Relaxed structures from a DFT study of atomic F adsorbed on Co(0001)

They can include metastable forms and reference structures, such as a clean host or a free molecule. Learned potentials proposed many of the starting structures, and made any amorphous part.

A slab (Co64F, net moment 104.5 μB), relaxed in rev-vdW-DF2 with the first 32 atoms held:
65
Lattice="9.913 0 0 -4.9565 8.5849 0 0 0 20" pbc="T T F"
Co 0 1.431 6
Co 2.478 1.431 6
Co 4.957 1.431 6
Co 7.435 1.431 6
Co -1.239 3.577 6
Co 1.239 3.577 6
Co 3.717 3.577 6
Co 6.196 3.577 6
Co -2.478 5.723 6
Co 0 5.723 6
Co 2.478 5.723 6
Co 4.957 5.723 6
Co -3.717 7.87 6
Co -1.239 7.87 6
Co 1.239 7.87 6
Co 3.717 7.87 6
Co 1.239 0.715 8.001
Co 3.717 0.715 8.001
Co 6.196 0.715 8.001
Co 8.674 0.715 8.001
Co 0 2.862 8.001
Co 2.478 2.862 8.001
Co 4.957 2.862 8.001
Co 7.435 2.862 8.001
Co -1.239 5.008 8.001
Co 1.239 5.008 8.001
Co 3.717 5.008 8.001
Co 6.196 5.008 8.001
Co -2.478 7.154 8.001
Co 0 7.154 8.001
Co 2.478 7.154 8.001
Co 4.957 7.154 8.001
Co 0.012 1.423 10.032
Co 2.489 1.424 10.034
Co 4.964 1.422 10.035
Co 7.441 1.423 10.033
Co -1.23 3.571 10.039
Co 1.251 3.57 10.032
Co 3.728 3.577 10.04
Co 6.203 3.569 10.032
Co -2.468 5.72 10.033
Co 0.009 5.721 10.032
Co -3.712 7.859 10.041
Co -1.229 7.867 10.035
Co 1.254 7.861 10.043
Co 2.492 5.719 10.066
Co 4.963 5.719 10.066
Co 3.727 7.858 10.066
Co 1.247 0.716 11.974
Co 3.724 0.712 11.979
Co 6.201 0.717 11.976
Co 8.68 0.75 11.968
Co 0.009 2.856 11.976
Co 2.481 2.855 11.973
Co 4.968 2.853 11.974
Co 7.442 2.857 11.977
Co -1.232 5.004 11.977
Co 1.212 4.985 11.967
Co 3.726 4.968 12.042
Co 6.237 4.983 11.969
Co -2.466 7.148 11.974
Co 0.003 7.148 11.975
Co 2.455 7.168 12.042
Co 4.995 7.167 12.04
F 3.719 6.436 13.496

A slab (Co64F, net moment 104.6 μB), relaxed in rev-vdW-DF2 with the first 32 atoms held:
65
Lattice="9.913 0 0 -4.9565 8.5849 0 0 0 20" pbc="T T F"
Co 0 1.431 6
Co 2.478 1.431 6
Co 4.957 1.431 6
Co 7.435 1.431 6
Co -1.239 3.577 6
Co 1.239 3.577 6
Co 3.717 3.577 6
Co 6.196 3.577 6
Co -2.478 5.723 6
Co 0 5.723 6
Co 2.478 5.723 6
Co 4.957 5.723 6
Co -3.717 7.87 6
Co -1.239 7.87 6
Co 1.239 7.87 6
Co 3.717 7.87 6
Co 1.239 0.715 8.001
Co 3.717 0.715 8.001
Co 6.196 0.715 8.001
Co 8.674 0.715 8.001
Co 0 2.862 8.001
Co 2.478 2.862 8.001
Co 4.957 2.862 8.001
Co 7.435 2.862 8.001
Co -1.239 5.008 8.001
Co 1.239 5.008 8.001
Co 3.717 5.008 8.001
Co 6.196 5.008 8.001
Co -2.478 7.154 8.001
Co 0 7.154 8.001
Co 2.478 7.154 8.001
Co 4.957 7.154 8.001
Co 0.006 1.426 10.034
Co 2.483 1.426 10.033
Co 4.963 1.428 10.036
Co 7.442 1.427 10.032
Co 1.245 3.581 10.05
Co 3.725 3.573 10.037
Co 6.202 3.573 10.036
Co 2.478 5.716 10.05
Co 4.963 5.721 10.033
Co -3.712 7.866 10.036
Co 3.724 7.867 10.034
Co -1.231 3.583 10.05
Co -2.465 5.718 10.051
Co 0.007 5.719 10.065
Co -1.227 7.861 10.051
Co 1.238 7.859 10.051
Co 1.247 0.714 11.979
Co 3.722 0.72 11.975
Co 6.202 0.718 11.975
Co 8.674 0.716 11.977
Co 0.007 2.819 11.97
Co 2.49 2.854 11.975
Co 4.963 2.858 11.982
Co 7.436 2.855 11.975
Co -1.28 4.983 12.038
Co 1.291 4.978 12.04
Co 3.729 5.002 11.975
Co 6.194 5.002 11.975
Co 4.961 7.148 11.979
Co -2.508 7.172 11.973
Co 0.001 7.202 12.038
Co 2.518 7.169 11.97
F 0.007 5.719 13.464

A slab (Co64F, net moment 104.6 μB), relaxed in rev-vdW-DF2 with the first 32 atoms held:
65
Lattice="9.913 0 0 -4.9565 8.5849 0 0 0 20" pbc="T T F"
Co 0 1.431 6
Co 2.478 1.431 6
Co 4.957 1.431 6
Co 7.435 1.431 6
Co -1.239 3.577 6
Co 1.239 3.577 6
Co 3.717 3.577 6
Co 6.196 3.577 6
Co -2.478 5.723 6
Co 0 5.723 6
Co 2.478 5.723 6
Co 4.957 5.723 6
Co -3.717 7.87 6
Co -1.239 7.87 6
Co 1.239 7.87 6
Co 3.717 7.87 6
Co 1.239 0.715 8.001
Co 3.717 0.715 8.001
Co 6.196 0.715 8.001
Co 8.674 0.715 8.001
Co 0 2.862 8.001
Co 2.478 2.862 8.001
Co 4.957 2.862 8.001
Co 7.435 2.862 8.001
Co -1.239 5.008 8.001
Co 1.239 5.008 8.001
Co 3.717 5.008 8.001
Co 6.196 5.008 8.001
Co -2.478 7.154 8.001
Co 0 7.154 8.001
Co 2.478 7.154 8.001
Co 4.957 7.154 8.001
Co 0.011 1.423 10.035
Co 2.488 1.423 10.035
Co 4.968 1.433 10.049
Co 7.444 1.432 10.048
Co -1.236 3.567 10.048
Co 1.25 3.572 10.032
Co 3.735 3.568 10.049
Co -2.475 5.71 10.048
Co 0.011 5.717 10.032
Co 2.488 5.717 10.034
Co 4.972 5.711 10.049
Co -3.708 7.863 10.035
Co -1.228 7.862 10.031
Co 1.249 7.861 10.033
Co 3.726 7.861 10.032
Co 6.206 3.57 10.066
Co 1.247 0.709 11.979
Co 3.721 0.706 11.973
Co 6.204 0.67 11.968
Co 8.687 0.706 11.973
Co 4.918 2.832 12.036
Co 7.488 2.829 12.038
Co 0.013 2.853 11.973
Co 2.479 2.853 11.973
Co -1.197 5.02 11.967
Co 1.246 4.999 11.977
Co 3.689 5.022 11.97
Co 6.201 5.055 12.035
Co -2.47 7.153 11.972
Co 0.002 7.151 11.975
Co 2.488 7.15 11.977
Co 4.963 7.155 11.973
F 6.205 3.572 13.462
